Relaxed structures from a DFT study of one CO2 molecule in hydrogenated amorphous silicon carbonitride (SiCN:H) with 39% H (modelled as Si36N22C28H54)

They can include metastable forms, forms that only their symmetry keeps from distorting, and reference structures, such as a clean host or a free molecule. Many lattices were held, and may come from another functional. Learned potentials proposed many of the starting structures, and made any amorphous part.

A cell of the film with one added CO2 (29 C, 54 H, 22 N, 2 O and 36 Si atoms), relaxed in r2SCAN+rVV10:
143
Lattice="11.5693 0.2679 -0.4327 0.2692 11.4984 0.0281 -0.4302 0.0328 11.6362" pbc="T T T"
C 7.87 11.085 0.107
H 8.257 3.426 0.238
Si 8.803 1.012 0.286
C 5.366 6.938 0.332
N 4.95 3.032 0.37
H 0.377 3.493 0.523
H 0.443 5.408 0.503
C 0.169 2.448 0.742
H 11.399 8.499 0.682
H 3.557 9.784 0.691
Si 3.401 3.719 0.922
C 8.003 2.627 0.954
H 11.008 2.74 1.116
Si 3.661 6.826 1.067
H 6.131 6.864 1.112
C 0.716 8.877 1.096
H 4.781 10.864 1.051
C 5.048 0.299 1.214
Si 1.755 1.547 1.158
Si 0.339 10.707 1.168
C 10.157 0.326 1.531
Si 6.268 3.121 1.531
Si 6.97 11.061 1.807
N 1.776 11.457 1.811
H 10.696 1.222 1.869
H 8.579 2.883 1.862
H 6.432 4.551 1.911
C 3.339 5.232 1.948
C 2.89 2.444 2.243
H 4.025 8.955 2.295
H 11.526 6.895 2.378
C 3.428 8.052 2.472
Si 4.301 1.289 2.578
H 4.249 5.077 2.555
Si 1.62 8.464 2.684
N 6.259 9.815 2.843
N 7.779 0.406 2.955
N 5.71 2.254 2.955
H 6.839 9.017 3.11
Si 9.672 11.284 3.206
C 0.868 6.907 3.348
H 9.602 9.796 3.266
Si 2.077 5.495 3.404
Si 2.104 11.347 3.49
H 5.558 6.778 3.639
N 1.435 9.796 3.791
C 3.634 0.115 3.879
Si 2.068 2.671 3.879
N 1.107 4.112 3.875
Si 6.858 1.47 3.985
Si 4.238 7.342 4.024
N 1.029 1.271 4.11
H 7.368 3.658 4.229
Si 5.312 10.404 4.226
H 0.586 7.031 4.403
H 10.719 5.697 4.636
N 3.281 5.934 4.637
N 7.696 2.799 4.669
H 1.086 9.538 4.701
N 10.548 11.709 4.767
Si 11.37 1.571 4.874
N 10.476 3.058 4.881
H 5.409 4.448 4.947
C 4.6 8.858 5.141
C 5.889 0.401 5.15
Si -0.055 4.199 5.209
H 9.58 8.651 5.218
Si 4.14 1.085 5.443
C 3.203 2.792 5.419
O 7.327 7.188 5.366
Si 4.026 4.558 5.481
H 3.637 9.204 5.543
Si 8.956 3.065 5.801
H 8.969 5.567 5.929
H 5.197 8.581 6.019
H 8.397 9.722 5.985
H 6.484 0.232 6.056
C 9.403 9.296 6.083
H 1.577 10.138 6.211
Si 10.693 10.626 6.212
H 0.838 8.521 6.299
C 7.119 7.27 6.512
C 8.811 4.729 6.608
N 0.898 4.201 6.657
C 0.834 9.527 6.743
N 0.723 1.44 6.78
H 1.437 5.058 6.796
N 3.781 0.302 6.927
Si 1.883 2.781 6.851
H 9.435 8.674 6.985
H 4.432 10.854 6.972
N 8.471 1.942 7.091
H 7.477 2.204 7.148
H 7.817 4.807 7.065
N 4.045 4.963 7.16
H 9.552 4.798 7.412
H 4.122 5.938 7.435
O 6.892 7.367 7.656
H 5.475 2.919 7.921
C 10.642 11.482 7.905
H 7.176 10.928 7.97
Si 0.329 0.835 8.338
H 2.916 8.659 8.31
Si 8.794 0.863 8.401
Si 4.302 3.744 8.358
Si 1.69 9.511 8.401
Si 3.291 0.797 8.484
C 2.799 2.63 8.463
H 0.839 6.147 8.687
N 7.75 11.266 8.738
C 2.057 11.273 8.886
H -0.188 4.758 9.087
H 10.897 6.678 9.118
H 9.267 8.615 9.153
H 5.579 1.142 9.307
C 0.175 5.725 9.448
Si 10.916 10.342 9.427
N 0.176 2.171 9.508
H 4.647 4.401 9.634
N 0.637 8.887 9.662
C 4.673 0.727 9.754
H 6.664 9.23 9.914
H 8.485 2.632 10.04
Si 1.774 2.703 10.036
C 9.419 9.341 9.968
H 5.174 11.166 9.974
C 8.98 1.653 10.145
Si 7.78 10.189 10.136
Si 10.782 1.832 10.416
H 3.582 9.473 10.64
Si 1.907 11.274 10.714
H 9.698 8.747 10.844
N 1.994 4.082 11.099
Si 1.055 5.547 11.066
C 0.041 11.292 11.071
C 2.308 1.39 11.239
H 5.103 6.163 11.246
Si 1.373 8.527 11.228
C 2.758 9.739 11.312
H 6.608 11.648 11.254
Si 4.147 1.414 11.419
N 2.007 6.939 11.433
H 5.078 7.924 11.448

A cell of the film with one added CO2 (29 C, 54 H, 22 N, 2 O and 36 Si atoms), relaxed in r2SCAN+rVV10:
143
Lattice="11.5693 0.2679 -0.4327 0.2692 11.4984 0.0281 -0.4302 0.0328 11.6362" pbc="T T T"
C 7.872 11.123 0.039
Si 8.813 1.041 0.238
H 8.264 3.455 0.203
C 5.353 6.91 0.22
N 4.954 3.033 0.315
H 0.392 3.506 0.49
H 0.486 5.397 0.541
H 11.409 8.505 0.647
H 3.557 9.782 0.625
C 0.18 2.461 0.701
C 8.01 2.65 0.911
Si 3.406 3.721 0.87
Si 3.661 6.83 1
H 6.144 6.888 0.977
H 4.778 10.865 1.002
Si 1.76 1.552 1.114
H 11.013 2.752 1.07
C 0.723 8.887 1.051
Si 0.343 10.717 1.119
C 5.046 0.3 1.163
C 10.164 0.343 1.478
Si 6.269 3.129 1.48
Si 6.974 11.071 1.739
H 10.709 1.235 1.819
H 8.576 2.903 1.826
N 1.78 11.463 1.768
H 6.42 4.561 1.859
C 3.352 5.238 1.887
C 2.897 2.449 2.197
H 4.059 8.956 2.229
H 11.557 6.902 2.349
C 3.463 8.054 2.415
Si 4.306 1.289 2.531
H 4.27 5.09 2.483
Si 1.649 8.472 2.632
N 6.273 9.819 2.773
N 7.783 0.407 2.887
N 5.713 2.255 2.901
H 6.868 9.034 3.042
H 9.625 9.814 3.218
Si 9.678 11.302 3.151
C 0.905 6.918 3.307
Si 2.11 5.504 3.357
Si 2.111 11.354 3.447
H 5.626 6.775 3.586
N 1.456 9.798 3.746
C 3.644 0.11 3.835
Si 2.078 2.679 3.835
N 1.132 4.131 3.84
Si 6.866 1.466 3.921
Si 4.293 7.339 3.965
N 1.03 1.283 4.064
H 7.316 3.643 4.194
Si 5.336 10.4 4.171
H 0.633 7.051 4.364
N 7.719 2.789 4.581
H 10.759 5.74 4.621
N 3.333 5.933 4.575
H 1.183 9.509 4.673
N 10.531 11.746 4.719
Si 11.368 1.601 4.829
N 10.493 3.106 4.848
H 5.441 4.432 4.908
C 5.905 0.402 5.092
C 4.74 8.82 5.097
Si -0.024 4.235 5.18
H 9.536 8.666 5.175
Si 4.156 1.082 5.395
C 3.219 2.791 5.37
Si 4.056 4.551 5.431
H 8.579 5.616 5.482
Si 8.95 3.148 5.718
H 3.859 9.115 5.686
H 5.5 8.479 5.819
H 8.337 9.769 5.872
H 6.507 0.24 5.994
C 9.334 9.335 6.018
H 0.792 8.536 6.245
H 1.528 10.16 6.161
Si 10.654 10.649 6.158
C 8.633 4.893 6.303
N 0.933 4.226 6.625
N 0.732 1.461 6.729
C 0.79 9.541 6.693
Si 1.9 2.792 6.805
H 7.659 4.901 6.809
H 1.492 5.071 6.761
N 3.809 0.302 6.884
H 9.311 8.726 6.928
H 4.503 10.873 6.941
H 9.393 5.24 7.013
N 8.519 2.115 7.103
N 4.056 4.953 7.111
H 7.549 2.438 7.232
H 4.284 5.909 7.368
C 10.627 11.52 7.847
H 5.5 2.907 7.901
H 7.185 11.016 7.893
H 2.884 8.661 8.241
Si 0.329 0.855 8.283
Si 4.318 3.737 8.309
Si 1.665 9.52 8.342
Si 3.293 0.792 8.433
Si 8.806 0.945 8.351
C 2.814 2.629 8.416
O 6.311 6.892 8.375
H 0.671 6.078 8.661
N 7.751 11.351 8.669
H 11.194 5.017 8.76
C 2.048 11.28 8.827
H 9.271 8.651 9.091
C 7.055 6.453 9.164
H 10.818 6.701 9.208
H 5.574 1.125 9.258
Si 10.905 10.373 9.371
N 0.185 2.184 9.46
C 0.057 5.711 9.488
H 4.667 4.408 9.579
N 0.614 8.903 9.609
C 4.667 0.716 9.709
H 6.654 9.304 9.81
O 7.806 6.013 9.943
C 9.4 9.383 9.904
H 5.162 11.156 9.938
Si 1.781 2.711 9.986
H 8.518 2.685 10.015
C 8.992 1.695 10.106
Si 7.775 10.258 10.054
Si 10.794 1.853 10.373
H 3.572 9.476 10.57
Si 1.905 11.282 10.657
H 9.663 8.799 10.792
N 1.997 4.09 11.048
Si 1.037 5.544 11.05
C 0.042 11.307 11.022
H 6.346 0.206 11.171
C 2.308 1.395 11.191
H 5.056 6.078 11.194
Si 1.362 8.536 11.17
C 2.753 9.742 11.249
H 5.04 7.855 11.261
Si 4.145 1.415 11.369
N 1.994 6.946 11.377

A cell of the film with one added CO2 (29 C, 54 H, 22 N, 2 O and 36 Si atoms), relaxed in r2SCAN+rVV10:
143
Lattice="11.2505 -0.0813 -0.3651 -0.0861 11.3931 0.3412 -0.3669 0.3356 11.7494" pbc="T T T"
Si 6.984 0.382 -0.07
H 9.171 2.8 0.043
C 9.469 3.857 0.06
Si 10.949 8.024 0.119
H 3.487 0.762 0.209
H 5.928 1.348 0.342
H 0.144 5.871 0.286
Si 3.992 6.3 0.337
Si 2.51 8.659 0.349
C 0.235 1.294 0.372
Si 5.409 8.977 0.368
H 9.242 9.579 0.413
N 9.453 8.627 0.688
Si 8.137 7.495 0.926
N 0.979 9.253 0.863
N 2.602 7.081 1.028
O 0.886 1.877 1.148
H 9.575 4.165 1.101
N -0.033 6.463 1.097
N 3.899 9.405 1.162
H 6.019 5.159 1.274
C 6.594 8.33 1.642
C 5.16 5.683 1.711
H 8.818 11.134 1.678
C 7.743 11.289 1.838
H 9.644 6.198 2.038
Si 1.334 6.675 2.136
H 7.752 0.756 2.176
H 4.581 4.933 2.269
N 8.714 6.553 2.278
Si 0.913 9.529 2.556
Si 5.726 7.08 2.848
H 9.309 9.333 2.79
Si 7.087 9.781 2.761
H -0.079 10.601 2.779
Si 3.929 9.299 2.937
H 10.993 4.572 3.001
N 0.528 7.941 3.112
H 2.01 1.101 3.267
N 2.121 5.665 3.261
H 4.157 2.961 3.374
N 2.389 9.911 3.386
H 5.266 11.343 3.382
H 9.688 1.027 3.545
H 9.378 4.173 3.573
H 1.776 4.785 3.64
N 4.202 7.654 3.589
C 8.623 9.205 3.647
C 5.421 10.269 3.565
C 10.441 4.172 3.853
Si 8.577 7.339 3.851
H 10.739 3.13 3.987
N 6.895 6.966 4.153
C 1.861 0.89 4.33
H 5.296 2.027 4.375
C 4.436 2.71 4.406
Si 3.054 6.595 4.428
C 9.351 0.624 4.506
H 8.294 0.891 4.636
H 0.858 1.257 4.577
H 6.066 4.883 4.582
H 5.452 10.137 4.656
Si 0.312 7.971 4.825
Si 9.521 10.163 4.943
Si 1.794 10.486 4.928
H 6.513 6.925 5.092
C 10.015 6.961 5.113
H 9.91 1.134 5.301
Si 2.987 1.965 5.291
Si 4.974 4.252 5.335
C 0.083 9.805 5.319
Si 10.517 5.179 5.424
N 1.902 7.478 5.394
N 1.91 3.275 5.534
N 3.648 5.4 5.559
H 0.988 2.931 5.79
H 8.277 4.52 6.121
Si 2.315 4.628 6.482
C 9.274 4.461 6.58
H 7.905 9.263 6.561
C 8.986 9.478 6.609
C 2.43 9.991 6.61
N 0.752 5.268 6.711
H 5.025 10.709 6.719
H 6.409 2.943 6.771
H 9.495 3.399 6.768
Si 9.889 7.829 6.84
N 3.544 1.356 6.857
C 5.585 3.642 7.004
Si 2.115 8.093 6.989
H 6.777 6.027 7.069
Si 0.624 9.996 7.14
Si 3.725 11.002 7.399
H 0.676 5.964 7.459
H 8.915 0.57 7.565
H 4.257 7.465 7.637
Si 4.217 2.682 7.845
C 0.424 8.231 7.803
H 6.385 8.375 7.954
C 3.024 4.144 8.135
Si 6.351 4.992 8.067
Si 9.306 10.56 8.095
Si 9.245 5.277 8.248
N 9.021 7.022 8.152
C 3.315 7.429 8.205
H 6.398 11.169 8.445
H 2.14 3.799 8.699
C -0.071 10.683 8.735
N 6.04 8.582 8.892
H 6.034 1.766 9.031
H 10.535 4.987 8.954
N 3.809 10.453 9.044
H 7.991 3.423 9.105
C 7.817 4.51 9.123
Si 3.595 5.694 9.069
N 5.331 5.817 9.199
H 0.249 11.64 9.16
C 4.977 1.857 9.309
Si 0.447 8.971 9.52
C 8.425 9.787 9.543
Si 6.613 10.136 9.488
Si 3.502 8.753 9.555
Si 8.857 7.934 9.669
Si 5.926 7.252 10.017
H 4.946 2.554 10.158
N 10.526 8.142 10.181
Si 4.234 11.615 10.274
H 2.458 1.686 10.421
N 1.969 8.946 10.368
H 8.943 10.277 10.374
H 7.562 1.441 10.781
C 2.983 5.403 10.825
C 2.844 0.797 10.943
Si 7.73 5.083 10.898
H 1.885 5.394 10.873
C 7.633 6.995 10.892
O 10.459 0.979 10.977
H 3.312 4.372 11.028
C 4.514 7.945 10.993
C 5.714 10.72 11.072
H 10.075 4.271 11.314
H 1.94 11.471 11.349
H 6.485 4.573 11.533

A cell of the film with one added CO2 (29 C, 54 H, 22 N, 2 O and 36 Si atoms), relaxed in r2SCAN+rVV10:
143
Lattice="11.2505 -0.0813 -0.3651 -0.0861 11.3931 0.3412 -0.3669 0.3356 11.7494" pbc="T T T"
Si 7.024 0.376 -0.081
H 9.204 2.809 0.029
C 9.475 3.873 0.049
Si 10.95 8.018 0.125
H 3.551 0.789 0.232
H 6.005 1.394 0.295
H 0.15 5.863 0.295
Si 3.992 6.302 0.341
Si 2.508 8.66 0.355
Si 5.41 8.98 0.374
O 0.149 1.215 0.517
H 9.254 9.586 0.46
N 9.454 8.62 0.692
C 0.796 2.109 0.901
Si 8.135 7.495 0.932
N 0.976 9.249 0.867
N 2.603 7.082 1.032
H 9.592 4.183 1.088
N -0.031 6.458 1.104
N 3.899 9.406 1.167
O 1.447 3.003 1.285
H 6.018 5.16 1.281
C 6.594 8.331 1.648
C 5.159 5.685 1.716
H 8.83 11.152 1.71
C 7.75 11.29 1.847
H 9.644 6.201 2.043
Si 1.336 6.671 2.141
H 7.736 0.761 2.177
H 4.577 4.936 2.272
N 8.712 6.551 2.284
Si 0.909 9.527 2.559
H 9.311 9.334 2.798
Si 7.088 9.784 2.767
H -0.088 10.585 2.8
Si 5.725 7.082 2.854
Si 3.928 9.3 2.942
H 11.013 4.56 3.012
N 0.532 7.937 3.118
H 2.086 1.078 3.253
N 2.122 5.671 3.273
H 4.156 2.969 3.376
N 2.387 9.909 3.39
H 5.266 11.346 3.383
H 9.679 1.024 3.544
H 9.383 4.185 3.566
H 1.82 4.76 3.611
N 4.203 7.657 3.598
C 5.42 10.272 3.568
C 8.623 9.206 3.653
C 10.443 4.172 3.857
Si 8.577 7.34 3.856
H 10.725 3.127 4.004
N 6.895 6.968 4.159
C 1.878 0.893 4.312
H 5.298 2.034 4.373
C 4.438 2.716 4.407
Si 3.053 6.598 4.436
C 9.352 0.625 4.51
H 0.871 1.278 4.509
H 8.297 0.895 4.65
H 6.066 4.889 4.585
H 5.452 10.144 4.66
Si 0.315 7.973 4.83
Si 9.521 10.164 4.949
Si 1.793 10.486 4.931
H 6.513 6.93 5.098
C 10.016 6.963 5.118
H 9.92 1.137 5.299
Si 2.991 1.969 5.293
Si 4.975 4.257 5.338
C 0.083 9.809 5.328
Si 10.518 5.181 5.427
N 1.904 7.483 5.402
N 1.91 3.274 5.537
N 3.648 5.402 5.565
H 0.988 2.929 5.793
H 8.275 4.526 6.121
Si 2.314 4.628 6.484
C 9.273 4.465 6.581
H 7.905 9.264 6.566
C 8.986 9.48 6.615
C 2.429 9.999 6.616
N 0.752 5.268 6.714
H 5.025 10.708 6.732
H 6.411 2.948 6.774
H 9.491 3.401 6.768
Si 9.89 7.831 6.846
N 3.547 1.36 6.859
C 5.586 3.646 7.005
Si 2.115 8.099 6.995
H 6.776 6.033 7.069
Si 0.624 10 7.149
Si 3.725 11.006 7.408
H 0.677 5.963 7.462
H 8.915 0.571 7.57
H 4.257 7.473 7.641
Si 4.219 2.687 7.847
C 0.424 8.235 7.81
H 6.383 8.38 7.956
C 3.024 4.147 8.138
Si 6.35 4.998 8.068
Si 9.305 10.561 8.101
N 9.021 7.024 8.155
C 3.315 7.436 8.21
Si 9.244 5.279 8.25
H 6.401 11.173 8.451
H 2.142 3.801 8.703
C -0.073 10.685 8.746
N 6.04 8.587 8.894
H 6.037 1.768 9.031
H 10.534 4.987 8.954
H 7.986 3.427 9.107
C 7.815 4.514 9.124
Si 3.595 5.699 9.071
N 3.806 10.462 9.056
N 5.331 5.823 9.2
H 0.25 11.64 9.173
C 4.981 1.862 9.312
Si 0.446 8.971 9.527
Si 6.614 10.138 9.493
Si 3.501 8.759 9.563
C 8.426 9.789 9.55
Si 8.857 7.934 9.674
Si 5.925 7.256 10.02
H 4.951 2.563 10.156
N 10.526 8.138 10.185
Si 4.239 11.623 10.286
N 1.969 8.949 10.374
H 8.942 10.271 10.388
H 2.481 1.71 10.46
H 7.641 1.376 10.761
C 2.985 5.408 10.826
Si 7.723 5.087 10.899
H 1.887 5.399 10.878
C 7.63 6.998 10.896
C 2.868 0.819 10.978
H 3.312 4.377 11.03
C 4.515 7.949 10.998
C 5.719 10.723 11.078
H 10.066 4.312 11.281
H 1.953 11.511 11.42
H 6.481 4.574 11.535

A cell of the film with one added CO2 (29 C, 54 H, 22 N, 2 O and 36 Si atoms), relaxed in r2SCAN+rVV10:
143
Lattice="11.2505 -0.0813 -0.3651 -0.0861 11.3931 0.3412 -0.3669 0.3356 11.7494" pbc="T T T"
Si 6.986 0.383 -0.068
H 9.17 2.809 0.096
C 9.461 3.868 0.091
Si 10.954 8.022 0.118
H 3.5 0.773 0.215
H 5.935 1.36 0.33
H 0.153 5.87 0.283
Si 4 6.297 0.339
Si 2.515 8.654 0.35
Si 5.414 8.977 0.37
H 9.27 9.598 0.471
N 9.46 8.626 0.685
Si 8.142 7.5 0.928
N 0.985 9.244 0.862
N 2.61 7.076 1.03
H 9.544 4.194 1.129
N -0.026 6.461 1.095
N 3.903 9.403 1.163
H 6.027 5.158 1.279
C 6.599 8.332 1.644
C 5.168 5.683 1.713
H 8.816 11.162 1.692
C 7.738 11.295 1.845
H 9.65 6.206 2.04
Si 1.339 6.676 2.137
H 7.73 0.763 2.18
H 4.589 4.935 2.273
N 8.717 6.555 2.28
Si 0.914 9.532 2.552
Si 5.731 7.081 2.849
H 9.313 9.337 2.793
Si 7.089 9.785 2.765
H -0.079 10.596 2.783
Si 3.931 9.298 2.938
H 10.989 4.578 3.009
N 0.533 7.94 3.112
H 2.003 1.101 3.26
N 2.127 5.662 3.26
H 4.168 2.966 3.375
N 2.391 9.911 3.385
H 5.267 11.342 3.392
H 9.686 1.03 3.541
H 9.377 4.178 3.587
N 4.206 7.653 3.589
C 8.626 9.208 3.649
C 5.422 10.267 3.57
H 1.766 4.795 3.655
C 10.441 4.176 3.864
Si 8.58 7.341 3.853
H 10.74 3.135 3.997
N 6.899 6.969 4.155
C 1.861 0.892 4.325
H 5.3 2.027 4.377
C 4.441 2.711 4.407
Si 3.059 6.595 4.427
C 9.355 0.628 4.504
H 8.297 0.892 4.639
H 0.86 1.256 4.582
H 6.075 4.881 4.586
H 5.452 10.13 4.66
Si 0.316 7.972 4.824
Si 9.525 10.168 4.942
Si 1.797 10.485 4.926
H 6.517 6.925 5.095
C 10.017 6.963 5.116
H 9.915 1.141 5.297
Si 2.991 1.967 5.289
Si 4.981 4.252 5.338
C 0.086 9.805 5.32
Si 10.523 5.182 5.434
N 1.907 7.478 5.392
N 1.914 3.277 5.535
N 3.654 5.4 5.559
H 0.995 2.931 5.803
H 8.295 4.491 6.149
Si 2.322 4.628 6.484
C 9.297 4.459 6.602
H 7.909 9.272 6.565
C 8.991 9.487 6.611
C 2.433 9.991 6.609
N 0.762 5.272 6.714
H 5.027 10.707 6.724
H 6.413 2.939 6.773
H 9.543 3.405 6.804
Si 9.889 7.833 6.841
N 3.547 1.356 6.855
C 5.592 3.64 7.007
Si 2.119 8.089 6.988
H 6.789 6.02 7.066
Si 0.628 9.989 7.138
Si 3.727 11.002 7.4
H 0.684 5.957 7.47
H 8.934 0.581 7.583
H 4.262 7.464 7.635
Si 4.219 2.682 7.846
C 0.427 8.226 7.803
H 6.389 8.379 7.956
C 3.028 4.143 8.137
Si 6.361 4.99 8.069
N 9.012 7.034 8.149
Si 9.313 10.563 8.098
C 3.32 7.428 8.205
Si 9.258 5.293 8.262
H 6.4 11.174 8.446
H 2.144 3.798 8.7
C -0.062 10.679 8.734
N 6.041 8.586 8.893
H 6.032 1.763 9.035
H 10.546 5.049 8.978
N 3.808 10.454 9.047
H 8.008 3.428 9.106
C 7.829 4.514 9.129
Si 3.603 5.692 9.068
H 0.294 11.638 9.123
N 5.34 5.819 9.197
C 4.975 1.856 9.312
Si 0.454 8.964 9.52
C 8.427 9.793 9.545
Si 6.614 10.139 9.489
Si 3.508 8.751 9.556
Si 8.858 7.94 9.669
O -0.273 2.454 9.919
Si 5.931 7.253 10.018
H 4.942 2.556 10.158
N 10.529 8.142 10.178
Si 4.23 11.616 10.279
C 10.662 1.605 10.378
H 2.46 1.692 10.43
N 1.975 8.94 10.369
H 8.935 10.267 10.39
H 7.567 1.436 10.778
C 2.996 5.399 10.827
Si 7.732 5.085 10.904
H 1.898 5.38 10.874
C 7.637 6.999 10.894
C 2.844 0.804 10.953
H 3.334 4.371 11.025
C 4.52 7.944 10.994
C 5.715 10.722 11.073
O 10.343 0.836 11.198
H 10.074 4.281 11.362
H 1.936 11.484 11.379
H 6.481 4.58 11.53

A cell of the film with one added CO2 (29 C, 54 H, 22 N, 2 O and 36 Si atoms), relaxed in r2SCAN+rVV10:
143
Lattice="11.2505 -0.0813 -0.3651 -0.0861 11.3931 0.3412 -0.3669 0.3356 11.7494" pbc="T T T"
Si 6.999 0.381 -0.08
H 9.162 2.802 0.062
C 9.44 3.864 0.068
Si 10.946 8.015 0.116
H 3.474 0.614 0.258
H 5.966 1.378 0.308
H 0.125 5.848 0.303
Si 3.997 6.301 0.334
Si 2.506 8.651 0.346
Si 5.409 8.978 0.367
H 9.244 9.582 0.434
N 9.453 8.623 0.684
Si 8.133 7.497 0.924
N 0.975 9.243 0.858
N 2.6 7.071 1.027
H 9.553 4.177 1.106
N -0.038 6.46 1.102
N 3.896 9.395 1.16
H 6.023 5.16 1.273
O 3.364 2.818 1.403
C 2.221 3.062 1.428
O 1.075 3.288 1.443
C 6.595 8.335 1.641
C 5.166 5.688 1.71
H 8.82 11.152 1.695
C 7.741 11.294 1.839
H 9.637 6.196 2.036
Si 1.329 6.675 2.136
H 7.735 0.764 2.171
H 4.592 4.94 2.273
N 8.708 6.555 2.278
Si 0.909 9.529 2.549
Si 5.731 7.084 2.844
H 9.308 9.338 2.788
Si 7.086 9.787 2.76
H -0.078 10.602 2.775
Si 3.928 9.296 2.933
H 10.957 4.582 2.986
N 0.523 7.941 3.111
H 2.128 1.046 3.232
N 2.129 5.658 3.255
H 4.313 2.892 3.399
N 2.386 9.902 3.382
H 5.26 11.346 3.377
H 9.687 1.03 3.538
H 9.36 4.17 3.585
N 4.205 7.653 3.586
C 8.623 9.21 3.646
C 5.417 10.271 3.561
H 1.711 4.838 3.696
C 10.426 4.179 3.849
Si 8.576 7.344 3.849
H 10.735 3.139 3.974
N 6.896 6.973 4.153
C 1.908 0.893 4.293
Si 3.062 6.596 4.424
C 9.358 0.63 4.503
H 0.9 1.289 4.465
H 5.359 2.004 4.522
C 4.501 2.687 4.455
H 8.303 0.903 4.643
H 6.087 4.89 4.61
H 5.447 10.142 4.653
Si 0.313 7.975 4.823
Si 9.522 10.169 4.94
Si 1.798 10.487 4.923
H 6.511 6.94 5.092
C 10.014 6.966 5.112
H 9.927 1.139 5.293
Si 3.014 1.967 5.289
C 0.085 9.813 5.318
Si 4.992 4.255 5.356
Si 10.512 5.182 5.42
N 1.905 7.477 5.388
N 1.927 3.276 5.508
N 3.656 5.4 5.555
H 1.001 2.929 5.748
H 8.275 4.524 6.125
Si 2.319 4.625 6.47
C 9.274 4.466 6.582
H 7.905 9.267 6.556
C 8.986 9.482 6.606
C 2.43 9.995 6.607
N 0.753 5.261 6.696
H 5.023 10.72 6.721
H 6.408 2.945 6.794
H 9.497 3.404 6.768
Si 9.887 7.831 6.838
N 3.534 1.36 6.867
C 5.586 3.645 7.027
Si 2.115 8.096 6.983
H 6.776 6.026 7.066
Si 0.625 9.999 7.139
Si 3.722 11.006 7.402
H 0.679 5.949 7.451
H 8.919 0.572 7.562
H 4.259 7.478 7.628
C 0.424 8.232 7.798
Si 4.208 2.687 7.856
H 6.385 8.382 7.951
C 3.017 4.152 8.13
Si 6.353 4.998 8.073
N 9.017 7.027 8.148
Si 9.305 10.561 8.092
C 3.317 7.438 8.197
Si 9.246 5.283 8.251
H 6.397 11.181 8.449
H 2.131 3.813 8.694
C -0.072 10.681 8.737
N 6.039 8.589 8.889
H 10.538 4.998 8.953
N 3.805 10.454 9.045
H 6.017 1.782 9.059
H 7.988 3.43 9.107
C 7.818 4.517 9.125
Si 3.594 5.707 9.055
N 5.329 5.828 9.194
H 0.253 11.638 9.16
C 4.956 1.862 9.326
Si 0.445 8.965 9.517
C 8.423 9.792 9.542
Si 6.61 10.142 9.488
Si 3.5 8.755 9.553
Si 8.853 7.936 9.667
Si 5.925 7.259 10.015
H 4.909 2.554 10.177
N 10.523 8.138 10.177
Si 4.223 11.613 10.282
N 1.967 8.937 10.365
H 8.941 10.274 10.378
H 2.488 1.712 10.528
H 7.605 1.397 10.761
C 2.993 5.409 10.812
Si 7.713 5.085 10.9
H 1.895 5.369 10.864
C 7.627 7.001 10.89
C 2.834 0.764 10.966
H 3.361 4.388 10.987
C 4.513 7.949 10.991
C 5.712 10.722 11.072
H 10.043 4.273 11.321
H 1.903 11.467 11.293
H 6.451 4.588 11.511
